Relaxed crystal structures

Bi2Si6O15 (P63/m), relaxed in r2SCAN:
{"group": "P6_3/m", "cell": {"a": 7.101, "c": 14.699}, "sites": [["Bi", "4f", "1/3", "2/3", -0.0164], ["Si", "12i", 0.0649, 0.2684, 0.1489], ["O", "6h", 0.0873, 0.3698, 0.25], ["O", "12i", 0.2363, 0.18, 0.1388], ["O", "12i", 0.0847, 0.434, 0.071]]}

BiB3O6 (P3c1), relaxed in r2SCAN:
{"group": "P3c1", "cell": {"a": 7.392, "c": 7.163}, "sites": [["Bi", "2b", "1/3", "2/3", 0.192], ["B", "6d", 0.0651, 0.212, 0.0189], ["O", "6d", 0.2098, 0.1452, 0.02], ["O", "6d", 0.1285, 0.418, 0.0123]]}

Bi4Si9O24 (P-6), relaxed in r2SCAN:
{"group": "P-6", "cell": {"a": 6.961, "c": 12.135}, "sites": [["Bi", "2h", "1/3", "2/3", 0.1742], ["Bi", "2i", "2/3", "1/3", 0.2133], ["Si", "6l", 0.0633, 0.2726, 0.3789], ["Si", "3j", 0.9334, 0.7235, 0], ["O", "3k", 0.0859, 0.3817, 0.5], ["O", "6l", 0.2403, 0.1853, 0.3689], ["O", "6l", 0.0803, 0.4344, 0.2811], ["O", "3j", 0.7574, 0.8147, 0], ["O", "6l", 0.9181, 0.5875, 0.1104]]}

Bi2Ge6O15 (P63/m), relaxed in r2SCAN:
{"group": "P6_3/m", "cell": {"a": 7.255, "c": 15.458}, "sites": [["Bi", "4f", "1/3", "2/3", -0.0165], ["Ge", "12i", 0.0739, 0.2817, 0.1494], ["O", "6h", 0.0989, 0.4027, 0.25], ["O", "12i", 0.255, 0.1895, 0.1405], ["O", "12i", 0.0841, 0.4447, 0.0666]]}

Bi2Si3O6(BO3)2 (I213), relaxed in r2SCAN:
{"group": "I2_13", "cell": {"a": 10.217}, "sites": [["Bi", "8a", 0.0992, 0.0992, 0.0992], ["B", "8a", 0.4118, 0.4118, 0.4118], ["Si", "12b", 0.3918, 0, 0.25], ["O", "24c", 0.0756, 0.1398, 0.3055], ["O", "24c", 0.3961, 0.3299, 0.5166]]}

Bi2Si3As2O12 (I213), relaxed in r2SCAN:
{"group": "I2_13", "cell": {"a": 10.263}, "sites": [["Bi", "8a", 0.0896, 0.0896, 0.0896], ["As", "8a", 0.3582, 0.3582, 0.3582], ["Si", "12b", 0.3819, 0, 0.25], ["O", "24c", 0.0657, 0.1348, 0.296], ["O", "24c", 0.3896, 0.3199, 0.5264]]}

Bi2Si6O15 (P63/m), relaxed in PBE0:
{"group": "P6_3/m", "cell": {"a": 7.181, "c": 14.772}, "sites": [["Bi", "4f", "1/3", "2/3", -0.0108], ["Si", "12i", 0.0639, 0.2646, 0.1488], ["O", "6h", 0.0856, 0.3606, 0.25], ["O", "12i", 0.2332, 0.1775, 0.1373], ["O", "12i", 0.0874, 0.4333, 0.0728]]}
